Relaxed structures from a DFT study of interstitial B at the 1/2⟨110⟩ 60° dislocation in Cu (Fm-3m)

They can include metastable forms and reference structures, such as a clean host or a free molecule. Learned potentials proposed many of the starting structures, and made any amorphous part.

The defect in the dipole's cell (BCu630), relaxed in PBEsol with the first 411 atoms held:
631
Lattice="38.3183 0 -0.6299 1.134 24.7042 0.6525 0 0 7.559" pbc="T T T"
Cu 37.302 9.267 -0.253
Cu 34.447 11.239 -0.177
Cu 31.819 0.883 -0.057
Cu 28.772 2.868 -0.083
Cu 25.798 4.902 -0.086
Cu 16.905 5.121 -0.135
Cu 22.924 6.986 -0.073
Cu 27.272 6.958 -0.053
Cu 31.613 7.018 -0.056
Cu 18.603 7.118 -0.092
Cu 35.933 7.139 -0.117
Cu 33.022 9.123 -0.106
Cu 30.176 11.139 -0.064
Cu 31.607 13.244 -0.091
Cu 36.321 1.027 0.007
Cu 33.232 2.956 -0.027
Cu 37.722 3.107 0.033
Cu 30.205 4.933 -0.049
Cu 34.618 5.036 -0.019
Cu 24.434 9.028 -0.037
Cu 28.729 9.04 -0.048
Cu 20.152 9.137 -0.045
Cu 1.882 7.311 0.271
Cu 33.239 19.514 0.436
Cu 34.638 21.572 0.59
Cu 36.044 23.65 0.636
Cu 2.519 1.179 0.718
Cu 0.779 5.183 0.729
Cu 37.773 19.651 0.664
Cu 39.147 21.733 0.676
Cu 3.948 3.23 0.837
Cu 36.519 17.538 0.844
Cu 7.054 1.239 0.867
Cu 38.01 13.446 0.908
Cu 11.574 1.232 0.953
Cu 8.514 3.272 1.002
Cu 5.376 5.264 1.049
Cu 36.582 11.314 0.997
Cu 35.155 15.408 1.004
Cu 13.071 3.241 1.051
Cu 14.624 5.216 1.125
Cu 9.965 5.306 1.124
Cu 38.073 7.225 1.056
Cu 35.164 9.186 1.094
Cu 33.741 13.292 1.095
Cu 34.068 0.947 1.237
Cu 31.001 2.902 1.207
Cu 28.002 4.907 1.194
Cu 32.408 4.977 1.225
Cu 20.756 7.04 1.176
Cu 25.098 6.959 1.198
Cu 29.444 6.98 1.209
Cu 33.777 7.071 1.185
Cu 16.478 7.215 1.163
Cu 8.213 7.37 1.197
Cu 12.332 7.409 1.169
Cu 26.582 9.021 1.222
Cu 22.288 9.067 1.22
Cu 30.876 9.075 1.191
Cu 18.027 9.23 1.212
Cu 13.807 9.441 1.219
Cu 9.595 9.493 1.25
Cu 28.043 11.108 1.226
Cu 32.311 11.181 1.15
Cu 32.265 17.403 1.168
Cu 35.471 3.026 1.258
Cu 36.843 5.107 1.274
Cu 5.38 9.435 1.33
Cu 6.79 11.538 1.327
Cu 15.279 11.455 1.26
Cu 11.032 11.574 1.276
Cu 8.23 13.638 1.325
Cu 12.496 13.624 1.302
Cu 9.696 15.72 1.333
Cu 6.839 17.767 1.347
Cu 3.883 19.775 1.335
Cu 2.234 23.81 1.326
Cu 4.005 7.338 1.35
Cu 2.533 11.462 1.442
Cu 3.964 13.57 1.393
Cu 1.111 15.571 1.445
Cu 5.401 15.675 1.358
Cu 2.503 17.683 1.365
Cu 11.186 17.778 1.36
Cu 8.288 19.837 1.367
Cu 5.296 21.849 1.355
Cu 9.753 21.882 1.421
Cu 6.732 23.905 1.412
Cu 1.119 9.351 1.524
Cu 11.227 23.913 1.505
Cu 0.26 1.11 1.93
Cu 35.528 19.575 1.856
Cu 36.899 21.653 1.904
Cu 33.785 23.576 1.852
Cu 38.3 23.733 1.927
Cu 1.669 3.186 1.986
Cu 38.663 17.619 2.031
Cu 4.785 1.219 2.052
Cu 9.318 1.248 2.18
Cu 6.231 3.251 2.2
Cu 3.078 5.236 2.17
Cu 38.716 11.397 2.162
Cu 37.29 15.494 2.156
Cu 34.39 17.446 2.242
Cu 10.794 3.279 2.294
Cu 37.302 9.267 2.267
Cu 34.447 11.239 2.343
Cu 35.876 13.363 2.262
Cu 28.772 2.868 2.437
Cu 25.798 4.902 2.434
Cu 16.905 5.121 2.384
Cu 7.662 5.286 2.365
Cu 12.299 5.29 2.387
Cu 22.924 6.986 2.447
Cu 18.603 7.118 2.427
Cu 35.933 7.139 2.403
Cu 14.389 7.326 2.424
Cu 10.282 7.41 2.438
Cu 33.022 9.123 2.414
Cu 31.607 13.244 2.429
Cu 33.018 15.344 2.383
Cu 31.819 0.883 2.463
Cu 36.321 1.027 2.526
Cu 33.232 2.956 2.492
Cu 30.205 4.933 2.47
Cu 34.618 5.036 2.501
Cu 27.272 6.958 2.466
Cu 31.613 7.018 2.463
Cu 6.117 7.343 2.503
Cu 24.434 9.028 2.483
Cu 28.729 9.04 2.472
Cu 20.152 9.137 2.475
Cu 15.915 9.339 2.473
Cu 7.49 9.461 2.54
Cu 11.7 9.499 2.49
Cu 30.176 11.139 2.456
Cu 17.398 11.351 2.517
Cu 13.156 11.537 2.525
Cu 37.722 3.107 2.552
Cu 4.665 11.505 2.634
Cu 8.911 11.566 2.556
Cu 6.098 13.609 2.611
Cu 10.362 13.648 2.569
Cu 14.627 13.561 2.56
Cu 7.548 15.706 2.6
Cu 11.843 15.705 2.593
Cu 4.669 17.732 2.61
Cu 9.011 17.784 2.611
Cu 1.675 19.72 2.579
Cu 6.086 19.815 2.609
Cu 10.493 19.836 2.647
Cu 3.066 21.799 2.589
Cu 7.524 21.876 2.647
Cu 4.482 23.87 2.623
Cu 3.256 9.406 2.669
Cu 1.828 13.517 2.715
Cu 3.254 15.63 2.651
Cu 11.98 21.866 2.709
Cu 8.982 23.918 2.724
Cu 1.882 7.311 2.79
Cu 33.239 19.514 2.956
Cu 34.638 21.572 3.11
Cu 2.519 1.179 3.238
Cu 0.779 5.183 3.249
Cu 37.773 19.651 3.183
Cu 39.147 21.733 3.195
Cu 36.044 23.65 3.156
Cu 7.054 1.239 3.387
Cu 3.948 3.23 3.357
Cu 38.01 13.446 3.427
Cu 36.519 17.538 3.364
Cu 11.574 1.232 3.472
Cu 8.514 3.272 3.521
Cu 36.582 11.314 3.517
Cu 35.155 15.408 3.524
Cu 13.071 3.241 3.571
Cu 14.624 5.216 3.644
Cu 5.376 5.264 3.569
Cu 9.965 5.306 3.644
Cu 38.073 7.225 3.576
Cu 35.164 9.186 3.614
Cu 33.741 13.292 3.615
Cu 31.001 2.902 3.727
Cu 28.002 4.907 3.713
Cu 32.408 4.977 3.744
Cu 20.756 7.04 3.696
Cu 25.098 6.959 3.718
Cu 29.444 6.98 3.729
Cu 33.777 7.071 3.705
Cu 16.478 7.215 3.683
Cu 8.213 7.37 3.717
Cu 12.332 7.409 3.689
Cu 26.582 9.021 3.741
Cu 22.288 9.067 3.739
Cu 30.876 9.075 3.711
Cu 18.027 9.23 3.732
Cu 13.807 9.441 3.739
Cu 28.043 11.108 3.746
Cu 32.311 11.181 3.669
Cu 32.265 17.403 3.688
Cu 34.068 0.947 3.757
Cu 35.471 3.026 3.777
Cu 36.843 5.107 3.793
Cu 5.38 9.435 3.849
Cu 9.595 9.493 3.769
Cu 6.79 11.538 3.847
Cu 15.279 11.455 3.779
Cu 11.032 11.574 3.796
Cu 8.23 13.638 3.844
Cu 12.496 13.624 3.822
Cu 2.234 23.81 3.846
Cu 4.005 7.338 3.87
Cu 3.964 13.57 3.913
Cu 5.401 15.675 3.878
Cu 9.696 15.72 3.853
Cu 2.503 17.683 3.885
Cu 6.839 17.767 3.866
Cu 11.186 17.778 3.88
Cu 3.883 19.775 3.854
Cu 8.288 19.837 3.887
Cu 5.296 21.849 3.875
Cu 9.753 21.882 3.941
Cu 6.732 23.905 3.932
Cu 1.119 9.351 4.043
Cu 2.533 11.462 3.961
Cu 1.111 15.571 3.965
Cu 11.227 23.913 4.024
Cu 0.26 1.11 4.449
Cu 35.528 19.575 4.376
Cu 36.899 21.653 4.424
Cu 33.785 23.576 4.372
Cu 38.3 23.733 4.447
Cu 1.669 3.186 4.505
Cu 38.663 17.619 4.55
Cu 4.785 1.219 4.571
Cu 9.318 1.248 4.7
Cu 6.231 3.251 4.719
Cu 3.078 5.236 4.69
Cu 38.716 11.397 4.681
Cu 37.29 15.494 4.676
Cu 10.794 3.279 4.814
Cu 37.302 9.267 4.786
Cu 35.876 13.363 4.781
Cu 34.39 17.446 4.762
Cu 16.905 5.121 4.904
Cu 7.662 5.286 4.885
Cu 12.299 5.29 4.907
Cu 18.603 7.118 4.947
Cu 35.933 7.139 4.922
Cu 14.389 7.326 4.943
Cu 33.022 9.123 4.934
Cu 34.447 11.239 4.862
Cu 31.607 13.244 4.948
Cu 33.018 15.344 4.902
Cu 31.819 0.883 4.982
Cu 36.321 1.027 5.046
Cu 28.772 2.868 4.956
Cu 33.232 2.956 5.012
Cu 25.798 4.902 4.953
Cu 30.205 4.933 4.99
Cu 34.618 5.036 5.02
Cu 22.924 6.986 4.966
Cu 27.272 6.958 4.986
Cu 31.613 7.018 4.983
Cu 6.117 7.343 5.022
Cu 10.282 7.41 4.958
Cu 24.434 9.028 5.003
Cu 28.729 9.04 4.992
Cu 20.152 9.137 4.994
Cu 15.915 9.339 4.992
Cu 11.7 9.499 5.01
Cu 30.176 11.139 4.975
Cu 17.398 11.351 5.037
Cu 13.156 11.537 5.045
Cu 37.722 3.107 5.072
Cu 7.49 9.461 5.06
Cu 8.911 11.566 5.076
Cu 6.098 13.609 5.131
Cu 10.362 13.648 5.089
Cu 14.627 13.561 5.08
Cu 7.548 15.706 5.12
Cu 11.843 15.705 5.113
Cu 4.669 17.732 5.129
Cu 9.011 17.784 5.13
Cu 1.675 19.72 5.099
Cu 6.086 19.815 5.129
Cu 3.066 21.799 5.109
Cu 4.482 23.87 5.142
Cu 3.256 9.406 5.188
Cu 4.665 11.505 5.153
Cu 1.828 13.517 5.234
Cu 3.254 15.63 5.17
Cu 10.493 19.836 5.167
Cu 7.524 21.876 5.167
Cu 11.98 21.866 5.229
Cu 8.982 23.918 5.244
Cu 1.882 7.311 5.31
Cu 33.239 19.514 5.476
Cu 34.638 21.571 5.63
Cu 37.773 19.651 5.703
Cu 39.147 21.733 5.715
Cu 36.044 23.65 5.675
Cu 2.519 1.179 5.758
Cu 0.779 5.183 5.768
Cu 7.054 1.239 5.907
Cu 3.948 3.23 5.877
Cu 38.01 13.446 5.947
Cu 36.519 17.538 5.883
Cu 11.574 1.232 5.992
Cu 8.514 3.272 6.041
Cu 36.582 11.314 6.036
Cu 35.155 15.408 6.043
Cu 13.071 3.241 6.09
Cu 5.376 5.264 6.088
Cu 38.073 7.225 6.096
Cu 35.164 9.186 6.133
Cu 33.741 13.292 6.134
Cu 31.001 2.902 6.247
Cu 28.002 4.907 6.233
Cu 14.624 5.216 6.164
Cu 9.965 5.306 6.164
Cu 20.756 7.04 6.215
Cu 25.098 6.959 6.237
Cu 29.444 6.98 6.249
Cu 33.777 7.071 6.224
Cu 16.478 7.215 6.202
Cu 8.213 7.37 6.236
Cu 12.332 7.409 6.209
Cu 30.876 9.075 6.231
Cu 32.311 11.181 6.189
Cu 32.265 17.403 6.207
Cu 34.068 0.947 6.277
Cu 35.471 3.026 6.297
Cu 32.408 4.977 6.264
Cu 36.843 5.107 6.313
Cu 26.582 9.021 6.261
Cu 22.288 9.067 6.259
Cu 18.027 9.23 6.251
Cu 13.807 9.441 6.258
Cu 9.595 9.493 6.289
Cu 28.043 11.108 6.265
Cu 15.279 11.455 6.299
Cu 11.032 11.574 6.316
Cu 12.496 13.624 6.342
Cu 4.005 7.338 6.389
Cu 5.38 9.435 6.369
Cu 6.79 11.538 6.367
Cu 3.964 13.57 6.433
Cu 8.23 13.638 6.364
Cu 5.401 15.675 6.397
Cu 9.696 15.72 6.373
Cu 2.503 17.683 6.404
Cu 6.839 17.767 6.386
Cu 11.186 17.778 6.4
Cu 3.883 19.775 6.374
Cu 8.288 19.837 6.406
Cu 5.296 21.849 6.395
Cu 2.234 23.81 6.365
Cu 2.533 11.462 6.481
Cu 1.111 15.571 6.484
Cu 9.753 21.882 6.461
Cu 6.732 23.905 6.452
Cu 11.227 23.913 6.544
Cu 1.119 9.351 6.563
Cu 35.528 19.575 6.895
Cu 36.899 21.653 6.944
Cu 33.785 23.576 6.892
Cu 0.26 1.11 6.969
Cu 1.669 3.186 7.025
Cu 38.3 23.733 6.966
Cu 4.785 1.219 7.091
Cu 38.663 17.619 7.07
Cu 9.318 1.248 7.22
Cu 6.231 3.251 7.239
Cu 3.078 5.236 7.209
Cu 38.716 11.397 7.201
Cu 37.29 15.494 7.196
Cu 10.794 3.279 7.334
Cu 35.876 13.363 7.301
Cu 34.39 17.446 7.281
Cu 7.662 5.286 7.405
Cu 12.299 5.29 7.426
Cu 33.018 15.344 7.422
Cu 6.117 7.343 7.542
Cu 14.389 7.326 7.463
Cu 10.282 7.41 7.478
Cu 15.915 9.339 7.512
Cu 11.7 9.499 7.53
Cu 7.49 9.461 7.58
Cu 17.398 11.351 7.556
Cu 13.156 11.537 7.565
Cu 8.911 11.566 7.595
Cu 10.362 13.648 7.61
Cu 14.627 13.561 7.599
Cu 7.548 15.706 7.64
Cu 11.843 15.705 7.633
Cu 4.669 17.732 7.649
Cu 1.675 19.72 7.619
Cu 6.086 19.815 7.648
Cu 3.066 21.799 7.628
Cu 3.256 9.406 7.708
Cu 4.665 11.505 7.673
Cu 6.098 13.609 7.651
Cu 3.254 15.63 7.69
Cu 9.011 17.784 7.651
Cu 10.493 19.836 7.686
Cu 7.524 21.876 7.688
Cu 11.98 21.866 7.75
Cu 4.482 23.87 7.662
Cu 1.828 13.517 7.754
Cu 8.982 23.918 7.763
Cu 18.335 0.997 -0.257
Cu 22.834 0.852 -0.221
Cu 19.85 2.974 -0.181
Cu 27.325 0.827 -0.15
Cu 24.317 2.87 -0.144
Cu 21.376 4.967 -0.119
Cu 25.913 11.09 -0.017
Cu 21.646 11.154 -0.004
Cu 23.118 13.174 0.027
Cu 27.361 13.182 -0.008
Cu 28.778 15.285 0.003
Cu 30.155 17.395 0.03
Cu 24.569 15.229 0.058
Cu 20.346 15.352 0.085
Cu 21.863 17.32 0.144
Cu 25.968 17.348 0.1
Cu 24.014 19.429 0.133
Cu 28.682 19.459 0.204
Cu 25.551 21.459 0.279
Cu 20.939 21.559 0.267
Cu 22.469 23.561 0.345
Cu 30.099 21.497 0.384
Cu 27.003 23.497 0.399
Cu 31.53 23.532 0.528
Cu 20.583 0.916 1.017
Cu 16.08 1.095 0.989
Cu 25.07 0.818 1.066
Cu 22.086 2.908 1.094
Cu 26.542 2.856 1.145
Cu 17.603 3.061 1.07
Cu 19.151 5.036 1.13
Cu 29.573 0.844 1.159
Cu 23.59 4.922 1.155
Cu 29.482 13.208 1.218
Cu 30.892 15.309 1.208
Cu 23.78 11.101 1.253
Cu 19.517 11.242 1.257
Cu 20.991 13.246 1.296
Cu 25.242 13.161 1.274
Cu 16.751 13.471 1.3
Cu 22.464 15.242 1.336
Cu 26.671 15.261 1.295
Cu 18.238 15.487 1.345
Cu 13.983 15.657 1.338
Cu 28.048 17.38 1.344
Cu 23.918 17.311 1.371
Cu 19.779 17.503 1.394
Cu 15.506 17.683 1.385
Cu 26.379 19.435 1.42
Cu 21.67 19.473 1.444
Cu 17.094 19.692 1.44
Cu 12.694 19.811 1.408
Cu 30.955 19.481 1.537
Cu 23.237 21.475 1.511
Cu 18.675 21.673 1.503
Cu 14.201 21.826 1.473
Cu 27.826 21.471 1.573
Cu 24.726 23.487 1.623
Cu 20.212 23.634 1.582
Cu 15.706 23.822 1.553
Cu 29.265 23.507 1.713
Cu 32.371 21.519 1.75
Cu 13.826 1.18 2.234
Cu 22.83 0.854 2.295
Cu 18.335 0.996 2.263
Cu 19.849 2.974 2.34
Cu 15.342 3.158 2.322
Cu 27.324 0.826 2.369
Cu 24.315 2.87 2.375
Cu 21.376 4.967 2.4
Cu 25.913 11.091 2.503
Cu 21.646 11.154 2.516
Cu 27.361 13.182 2.511
Cu 28.779 15.284 2.52
Cu 30.157 17.393 2.546
Cu 23.119 13.174 2.551
Cu 18.868 13.359 2.558
Cu 24.57 15.227 2.576
Cu 20.346 15.36 2.599
Cu 16.116 15.582 2.602
Cu 21.861 17.336 2.638
Cu 25.968 17.347 2.627
Cu 13.35 17.742 2.633
Cu 17.654 17.602 2.65
Cu 24.062 19.421 2.653
Cu 28.694 19.457 2.713
Cu 19.332 19.6 2.69
Cu 14.894 19.762 2.686
Cu 16.431 21.759 2.749
Cu 25.567 21.454 2.784
Cu 20.948 21.564 2.758
Cu 22.469 23.561 2.85
Cu 17.954 23.735 2.828
Cu 13.466 23.883 2.794
Cu 30.103 21.498 2.904
Cu 27.005 23.497 2.914
Cu 31.533 23.533 3.046
Cu 20.585 0.91 3.537
Cu 16.082 1.093 3.51
Cu 25.085 0.838 3.586
Cu 22.086 2.909 3.613
Cu 17.603 3.06 3.589
Cu 29.578 0.847 3.678
Cu 26.547 2.863 3.664
Cu 23.59 4.923 3.675
Cu 19.15 5.036 3.651
Cu 29.481 13.209 3.738
Cu 30.891 15.309 3.728
Cu 23.781 11.1 3.773
Cu 19.517 11.243 3.776
Cu 25.243 13.161 3.794
Cu 20.99 13.252 3.815
Cu 16.75 13.468 3.819
Cu 26.673 15.258 3.815
Cu 22.458 15.256 3.857
Cu 18.235 15.48 3.864
Cu 13.983 15.657 3.857
Cu 23.91 17.29 3.89
Cu 28.06 17.373 3.861
Cu 19.77 17.487 3.909
Cu 15.508 17.682 3.902
Cu 21.549 19.424 3.888
Cu 26.467 19.441 3.925
Cu 12.692 19.812 3.928
Cu 17.107 19.689 3.954
Cu 23.335 21.53 3.958
Cu 18.675 21.668 4.019
Cu 14.202 21.826 3.992
Cu 30.953 19.482 4.057
Cu 27.844 21.488 4.094
Cu 24.763 23.53 4.136
Cu 20.211 23.631 4.103
Cu 15.708 23.821 4.073
Cu 29.276 23.516 4.232
Cu 32.373 21.519 4.27
Cu 22.835 0.859 4.815
Cu 18.336 0.997 4.783
Cu 13.826 1.18 4.753
Cu 15.342 3.158 4.841
Cu 27.334 0.833 4.889
Cu 24.317 2.874 4.895
Cu 19.85 2.973 4.86
Cu 21.376 4.967 4.92
Cu 25.913 11.091 5.023
Cu 21.646 11.156 5.035
Cu 27.361 13.181 5.031
Cu 28.779 15.285 5.042
Cu 23.119 13.176 5.068
Cu 18.87 13.359 5.078
Cu 24.571 15.227 5.097
Cu 20.345 15.363 5.122
Cu 16.114 15.581 5.121
Cu 25.975 17.352 5.141
Cu 30.157 17.395 5.068
Cu 21.854 17.359 5.173
Cu 17.649 17.594 5.171
Cu 13.351 17.742 5.152
Cu 24.293 19.382 5.161
Cu 28.694 19.461 5.241
Cu 19.302 19.583 5.219
Cu 14.895 19.762 5.203
B 22.565 20.332 5.299
Cu 25.596 21.492 5.314
Cu 20.926 21.556 5.295
Cu 16.431 21.757 5.268
Cu 17.957 23.732 5.348
Cu 13.466 23.884 5.313
Cu 30.105 21.501 5.425
Cu 27.021 23.516 5.435
Cu 22.482 23.557 5.372
Cu 31.533 23.534 5.567
Cu 16.082 1.094 6.028
Cu 25.09 0.84 6.106
Cu 20.587 0.909 6.055
Cu 22.087 2.908 6.135
Cu 17.603 3.061 6.109
Cu 29.578 0.847 6.199
Cu 26.548 2.864 6.185
Cu 23.59 4.923 6.195
Cu 19.15 5.036 6.169
Cu 30.891 15.309 6.248
Cu 23.78 11.101 6.291
Cu 19.518 11.242 6.296
Cu 20.99 13.25 6.335
Cu 25.243 13.161 6.314
Cu 29.481 13.209 6.258
Cu 16.749 13.466 6.339
Cu 26.673 15.259 6.334
Cu 22.459 15.255 6.37
Cu 18.233 15.476 6.385
Cu 13.982 15.656 6.377
Cu 23.913 17.294 6.41
Cu 28.057 17.376 6.383
Cu 19.759 17.474 6.444
Cu 15.505 17.681 6.423
Cu 12.692 19.812 6.446
Cu 26.443 19.444 6.479
Cu 17.1 19.688 6.474
Cu 18.671 21.667 6.541
Cu 14.202 21.826 6.512
Cu 21.453 19.397 6.578
Cu 30.951 19.481 6.578
Cu 27.836 21.488 6.615
Cu 23.314 21.562 6.625
Cu 20.212 23.632 6.622
Cu 15.708 23.821 6.592
Cu 24.769 23.536 6.664
Cu 32.372 21.519 6.79
Cu 29.272 23.515 6.755
Cu 13.826 1.18 7.273
Cu 15.342 3.158 7.361
Cu 18.869 13.356 7.599
Cu 16.115 15.581 7.641
Cu 17.646 17.599 7.694
Cu 13.349 17.742 7.672
Cu 14.894 19.762 7.722
Cu 19.293 19.599 7.764
Cu 16.431 21.759 7.789
Cu 13.466 23.884 7.833
Cu 17.954 23.735 7.868
